Relaxed point defects in HfNBr (Pmmn)

Each is one defect in a periodic cell, named by the atoms that it adds and removes. Nearby atoms may have rearranged, and its site needn't be the most stable one. Unless it was free, the lattice is the bulk crystal's, which may come from another functional.

C in place of one N atom (Br16CHf16N15, charge +1), loosely relaxed in r2SCAN+rVV10:
48
Lattice="-8.1985 -7.116 0 8.1985 -7.116 0 0 -7.116 8.6379" pbc="T T T"
N -0.482 -7.614 0.032
N -1.068 -4.424 0.186
N 3.089 -11.6 0.324
N -1.018 -11.536 0.304
N 7.181 -7.993 0.272
N 2.997 -4.505 0.281
N -5.141 -8.022 0.353
N 3.141 -8.046 0.412
Hf -3.052 -11.547 0.824
Hf 1.02 -11.617 0.919
Hf -7.212 -8.028 0.877
Hf -3.206 -7.957 0.864
Hf 5.17 -7.984 0.885
Hf 0.919 -4.499 0.86
Hf -3.073 -4.429 0.866
Hf 1.249 -8.154 1.113
Br -3.042 -13.295 2.906
Br -7.294 -9.844 2.895
Br 5.144 -9.793 2.922
Br -3.096 -9.749 2.901
Br -2.983 -6.203 2.913
Br 1.036 -13.425 2.959
Br 1.042 -6.225 2.994
Br 1.014 -9.918 3.068
Br -1.212 -15.128 5.631
Br -1.052 -11.42 5.576
Br -5.115 -11.577 5.727
Br 3.015 -8.041 5.738
Br -1.064 -7.915 5.696
Br 3.076 -15.182 5.755
Br 3.09 -11.615 5.758
Br 7.334 -11.47 5.768
Hf -1.21 -13.175 7.515
Hf -1.039 -9.728 7.72
Hf 3.094 -16.933 7.802
Hf -0.9 -16.804 7.768
Hf 2.991 -13.428 7.827
Hf -5.174 -13.334 7.762
Hf 7.166 -13.311 7.767
Hf 3.03 -9.827 7.79
C 0.752 -13.705 8.345
N -3.11 -13.371 8.297
N 5.109 -13.338 8.322
N -3.075 -9.773 8.333
N 1.011 -9.796 8.318
N -2.983 -16.795 8.362
N -7.184 -13.357 8.358
N 1.075 -16.941 8.469

C in place of one N atom (Br16CHf16N15, charge +3), loosely relaxed in r2SCAN+rVV10:
48
Lattice="-8.1985 -7.116 0 8.1985 -7.116 0 0 -7.116 8.6379" pbc="T T T"
N -1.05 -4.436 0.154
N -1.02 -11.56 0.302
N 3.09 -11.6 0.323
N -5.165 -8.025 0.35
N 7.169 -8.001 0.265
N 3.014 -4.495 0.275
N 3.128 -8.012 0.361
Hf 0.949 -4.384 0.845
Hf 1.044 -11.631 0.942
Hf -3.043 -11.528 0.887
Hf -7.223 -8.013 0.883
Hf -3.288 -7.984 0.928
Hf 5.178 -8.028 0.904
Hf -3.061 -4.443 0.878
Hf 1.307 -8.191 1.182
Br -3.033 -13.313 2.915
Br -7.306 -9.846 2.886
Br 5.119 -9.8 2.927
Br -2.888 -6.213 2.925
Br 1.014 -13.42 2.967
Br -3.2 -9.767 2.957
Br 1.065 -6.19 2.957
Br 1.106 -9.929 3.12
Br -1.082 -11.408 5.502
Br -1.244 -15.174 5.642
Br -5.077 -11.566 5.721
Br 3.239 -11.604 5.736
Br 7.339 -11.495 5.745
Br 3.002 -8.031 5.732
Br -1.066 -7.927 5.67
Br 2.747 -15.125 5.794
Hf -1.298 -13.151 7.415
Hf -1.055 -9.728 7.688
Hf -0.923 -16.946 7.755
Hf 3.083 -16.946 7.786
Hf 3.194 -13.37 7.806
Hf -5.174 -13.332 7.752
Hf 7.189 -13.336 7.753
Hf 3.056 -9.813 7.756
N -3.097 -13.404 8.335
N 5.129 -13.331 8.325
N -3.08 -9.778 8.326
N 1.02 -9.781 8.304
N -2.97 -16.79 8.405
C 0.579 -13.699 8.431
N -7.179 -13.354 8.355
N 1.047 -16.935 8.491
N -0.325 -14.65 8.617

C in place of one N atom (Br16CHf16N15, atomic moments summing to 0.8 μB), loosely relaxed in r2SCAN+rVV10:
48
Lattice="-8.1985 -7.116 0 8.1985 -7.116 0 0 -7.116 8.6379" pbc="T T T"
N -1.019 -11.551 0.3
N 3.069 -11.551 0.3
N -5.13 -8 0.302
N -1.038 -7.993 0.304
N 3.088 -7.991 0.301
N 7.179 -8 0.301
N -1.038 -4.441 0.303
N 3.088 -4.442 0.301
Hf -3.066 -11.553 0.862
Hf 1.026 -11.549 0.872
Hf -7.174 -8.002 0.871
Hf -3.083 -7.999 0.863
Hf 1.025 -7.996 0.856
Hf 5.133 -7.998 0.862
Hf -3.083 -4.437 0.862
Hf 1.025 -4.436 0.86
Br -3.08 -13.334 2.915
Br 1.023 -13.334 2.927
Br -3.072 -9.777 2.916
Br 1.026 -9.794 2.931
Br 5.126 -9.777 2.916
Br -7.177 -9.75 2.941
Br -3.086 -6.218 2.916
Br 1.029 -6.218 2.92
Br -1.095 -15.128 5.711
Br 3.15 -15.129 5.708
Br -5.136 -11.558 5.72
Br 7.195 -11.559 5.719
Br -1.092 -11.54 5.711
Br 3.144 -11.537 5.706
Br -1.016 -7.992 5.713
Br 3.055 -7.992 5.72
Hf -1.022 -16.889 7.774
Hf 3.071 -16.888 7.774
Hf -5.141 -13.334 7.773
Hf -1.056 -13.332 7.76
Hf 3.106 -13.333 7.753
Hf 7.19 -13.334 7.771
Hf -1.021 -9.777 7.771
Hf 3.07 -9.778 7.772
N -3.076 -16.891 8.339
N 1.025 -16.893 8.325
N -7.174 -13.333 8.348
N -3.098 -13.334 8.334
C 1.026 -13.331 8.263
N 5.149 -13.333 8.334
N -3.074 -9.775 8.34
N 1.025 -9.774 8.325

C in place of one N atom (Br16CHf16N15, charge +2, atomic moments summing to 0.6 μB), loosely relaxed in r2SCAN+rVV10:
48
Lattice="-8.1985 -7.116 0 8.1985 -7.116 0 0 -7.116 8.6379" pbc="T T T"
N -1.075 -4.431 0.171
N 3.086 -11.613 0.324
N -1.022 -11.543 0.297
N 7.165 -8.001 0.261
N 3.007 -4.499 0.278
N -5.171 -8.033 0.359
N 3.136 -8.042 0.381
Hf 0.927 -4.466 0.837
Hf 1.025 -11.637 0.932
Hf -3.051 -11.538 0.857
Hf -7.233 -8.035 0.877
Hf -3.279 -7.981 0.919
Hf 5.17 -8.015 0.893
Hf -3.073 -4.444 0.881
Hf 1.284 -8.186 1.146
Br -3.037 -13.313 2.905
Br -7.324 -9.862 2.883
Br -3.151 -9.767 2.937
Br 5.119 -9.797 2.925
Br -2.961 -6.21 2.93
Br 1.012 -13.435 2.96
Br 1.048 -6.217 2.966
Br 1.056 -9.922 3.082
Br -1.056 -11.432 5.542
Br -1.256 -15.143 5.641
Br -5.098 -11.586 5.729
Br 3.005 -8.04 5.738
Br -1.082 -7.921 5.681
Br 2.92 -15.162 5.769
Br 3.16 -11.618 5.752
Br 7.344 -11.468 5.769
Hf -1.261 -13.165 7.478
Hf -1.056 -9.736 7.699
Hf 3.091 -16.954 7.793
Hf -0.905 -16.86 7.765
Hf 3.097 -13.406 7.817
Hf -5.182 -13.342 7.76
Hf 7.169 -13.324 7.759
Hf 3.035 -9.827 7.773
N -3.108 -13.406 8.332
N 5.109 -13.337 8.327
N -3.083 -9.785 8.33
N 1.008 -9.799 8.302
N -2.975 -16.785 8.394
C 0.697 -13.686 8.383
N -7.19 -13.364 8.354
N 1.066 -16.95 8.489
N -0.336 -14.655 8.616
